Relaxed structures: Fr2RbSb

In Fr2RbSb, one Sb atom in 8 was replaced by P or Bi. All runs used one cell of 32 atoms, in which the atoms and the lattice relaxed.

Fr2RbSb (P63/mmc), relaxed in r2SCAN (our DFT code):
{"group": "P6_3/mmc", "cell": {"a": 6.472, "c": 12.268}, "sites": [["Fr", "4f", "1/3", "2/3", 0.584], ["Rb", "2b", 0, 0, 0.25], ["Sb", "2c", "1/3", "2/3", 0.25]]}

Fr2RbSb (P63/mmc), relaxed in PBEsol (our DFT code):
{"group": "P6_3/mmc", "cell": {"a": 6.359, "c": 11.989}, "sites": [["Fr", "4f", "1/3", "2/3", 0.0834], ["Rb", "2b", 0, 0, 0.25], ["Sb", "2d", "1/3", "2/3", 0.75]]}

Fr2RbSb (P63/mmc), relaxed in r2SCANh (our DFT code):
{"group": "P6_3/mmc", "cell": {"a": 6.456, "c": 12.219}, "sites": [["Fr", "4f", "1/3", "2/3", 0.5846], ["Rb", "2b", 0, 0, 0.25], ["Sb", "2c", "1/3", "2/3", 0.25]]}

Fr2RbSb (P63/mmc), relaxed in HSE06 (VASP):
{"group": "P6_3/mmc", "cell": {"a": 6.469, "c": 12.222}, "sites": [["Fr", "4f", "1/3", "2/3", 0.5843], ["Rb", "2b", 0, 0, 0.25], ["Sb", "2c", "1/3", "2/3", 0.25]]}

P substituting for Sb in Fr2RbSb (P63/mmc), 1 in 8, relaxed in r2SCAN (our DFT code):
{"group": "P-6m2", "cell": {"a": 12.845, "c": 12.211}, "sites": [["Fr", "2g", 0, 0, 0.164], ["Fr", "2h", "1/3", "2/3", 0.3289], ["Fr", "6n", 0.004, 0.502, 0.1651], ["Fr", "6n", 0.3329, 0.1665, 0.3336], ["P", "1c", "1/3", "2/3", 0], ["Rb", "1e", "2/3", "1/3", 0], ["Rb", "1f", "2/3", "1/3", 0.5], ["Rb", "3j", 0.1739, 0.3479, 0], ["Rb", "3k", 0.1667, 0.3333, 0.5], ["Sb", "1b", 0, 0, 0.5], ["Sb", "3j", 0.3326, 0.1663, 0], ["Sb", "3k", 0.001, 0.5005, 0.5]]}

P substituting for Sb in Fr2RbSb (P63/mmc), 1 in 8, relaxed in PBEsol (our DFT code):
{"group": "P-6m2", "cell": {"a": 12.621, "c": 11.93}, "sites": [["Fr", "2g", 0, 0, 0.172], ["Fr", "2i", "2/3", "1/3", 0.3354], ["Fr", "6n", 0.1648, 0.3296, 0.3343], ["Fr", "6n", 0.5001, 0.0003, 0.1669], ["P", "1b", 0, 0, 0.5], ["Rb", "1c", "1/3", "2/3", 0], ["Rb", "1d", "1/3", "2/3", 0.5], ["Rb", "3j", 0.3331, 0.1666, 0], ["Rb", "3k", 0.3194, 0.1597, 0.5], ["Sb", "1e", "2/3", "1/3", 0], ["Sb", "3j", 0.1663, 0.3325, 0], ["Sb", "3k", 0.5004, 0.0009, 0.5]]}

P substituting for Sb in Fr2RbSb (P63/mmc), 1 in 8, relaxed in r2SCANh (our DFT code):
{"group": "P-6m2", "cell": {"a": 12.81, "c": 12.153}, "sites": [["Fr", "2g", 0, 0, 0.3294], ["Fr", "2i", "2/3", "1/3", 0.1633], ["Fr", "6n", 0.1646, 0.3292, 0.1643], ["Fr", "6n", 0.5002, 0.0005, 0.3343], ["P", "1a", 0, 0, 0], ["Rb", "1c", "1/3", "2/3", 0], ["Rb", "1d", "1/3", "2/3", 0.5], ["Rb", "3j", 0.3185, 0.1593, 0], ["Rb", "3k", 0.3332, 0.1666, 0.5], ["Sb", "1f", "2/3", "1/3", 0.5], ["Sb", "3j", 0.5004, 0.0008, 0], ["Sb", "3k", 0.1662, 0.3325, 0.5]]}

P substituting for Sb in Fr2RbSb (P63/mmc), 1 in 8, relaxed in HSE06 (VASP):
{"group": "P-6m2", "cell": {"a": 12.837, "c": 12.16}, "sites": [["Fr", "2g", 0, 0, 0.3367], ["Fr", "2i", "2/3", "1/3", 0.1708], ["Fr", "6n", 0.1664, 0.3328, 0.166], ["Fr", "6n", 0.5019, 0.0037, 0.3353], ["P", "1f", "2/3", "1/3", 0.5], ["Rb", "1c", "1/3", "2/3", 0], ["Rb", "1d", "1/3", "2/3", 0.5], ["Rb", "3j", 0.3335, 0.1667, 0], ["Rb", "3k", 0.348, 0.174, 0.5], ["Sb", "1a", 0, 0, 0], ["Sb", "3j", 0.5004, 0.0008, 0], ["Sb", "3k", 0.1663, 0.3326, 0.5]]}

Bi substituting for Sb in Fr2RbSb (P63/mmc), 1 in 8, relaxed in r2SCAN (our DFT code):
{"group": "P-6m2", "cell": {"a": 12.971, "c": 12.293}, "sites": [["Bi", "1a", 0, 0, 0], ["Fr", "2g", 0, 0, 0.335], ["Fr", "2i", "2/3", "1/3", 0.1665], ["Fr", "6n", 0.1678, 0.3355, 0.1665], ["Fr", "6n", 0.5001, 0.0002, 0.3342], ["Rb", "1c", "1/3", "2/3", 0], ["Rb", "1d", "1/3", "2/3", 0.5], ["Rb", "3j", 0.3362, 0.1681, 0], ["Rb", "3k", 0.333, 0.1665, 0.5], ["Sb", "1f", "2/3", "1/3", 0.5], ["Sb", "3j", 0.0002, 0.5001, 0], ["Sb", "3k", 0.1669, 0.3337, 0.5]]}

Bi substituting for Sb in Fr2RbSb (P63/mmc), 1 in 8, relaxed in PBEsol (our DFT code):
{"group": "P-6m2", "cell": {"a": 12.743, "c": 12.013}, "sites": [["Bi", "1c", "1/3", "2/3", 0], ["Fr", "2g", 0, 0, 0.167], ["Fr", "2h", "1/3", "2/3", 0.3348], ["Fr", "6n", 0.3333, 0.1666, 0.3336], ["Fr", "6n", 0.5009, 0.0017, 0.1671], ["Rb", "1e", "2/3", "1/3", 0], ["Rb", "1f", "2/3", "1/3", 0.5], ["Rb", "3j", 0.1651, 0.3303, 0], ["Rb", "3k", 0.1667, 0.3333, 0.5], ["Sb", "1b", 0, 0, 0.5], ["Sb", "3j", 0.3335, 0.1668, 0], ["Sb", "3k", 0.5001, 0.0003, 0.5]]}

Bi substituting for Sb in Fr2RbSb (P63/mmc), 1 in 8, relaxed in r2SCANh (our DFT code):
{"group": "P-6m2", "cell": {"a": 12.938, "c": 12.234}, "sites": [["Bi", "1b", 0, 0, 0.5], ["Fr", "2g", 0, 0, 0.1644], ["Fr", "2i", "2/3", "1/3", 0.3342], ["Fr", "6n", 0.1676, 0.3352, 0.3342], ["Fr", "6n", 0.5001, 0.0002, 0.1652], ["Rb", "1c", "1/3", "2/3", 0], ["Rb", "1d", "1/3", "2/3", 0.5], ["Rb", "3j", 0.3331, 0.1665, 0], ["Rb", "3k", 0.336, 0.168, 0.5], ["Sb", "1e", "2/3", "1/3", 0], ["Sb", "3j", 0.1669, 0.3337, 0], ["Sb", "3k", 0.0002, 0.5001, 0.5]]}

Bi substituting for Sb in Fr2RbSb (P63/mmc), 1 in 8, relaxed in HSE06 (VASP):
{"group": "P-6m2", "cell": {"a": 12.962, "c": 12.227}, "sites": [["Bi", "1f", "2/3", "1/3", 0.5], ["Fr", "2g", 0, 0, 0.3341], ["Fr", "2i", "2/3", "1/3", 0.1645], ["Fr", "6n", 0.0018, 0.5009, 0.3341], ["Fr", "6n", 0.1666, 0.3331, 0.1653], ["Rb", "1c", "1/3", "2/3", 0], ["Rb", "1d", "1/3", "2/3", 0.5], ["Rb", "3j", 0.3336, 0.1668, 0], ["Rb", "3k", 0.3305, 0.1652, 0.5], ["Sb", "1a", 0, 0, 0], ["Sb", "3j", 0.0004, 0.5002, 0], ["Sb", "3k", 0.1668, 0.3336, 0.5]]}
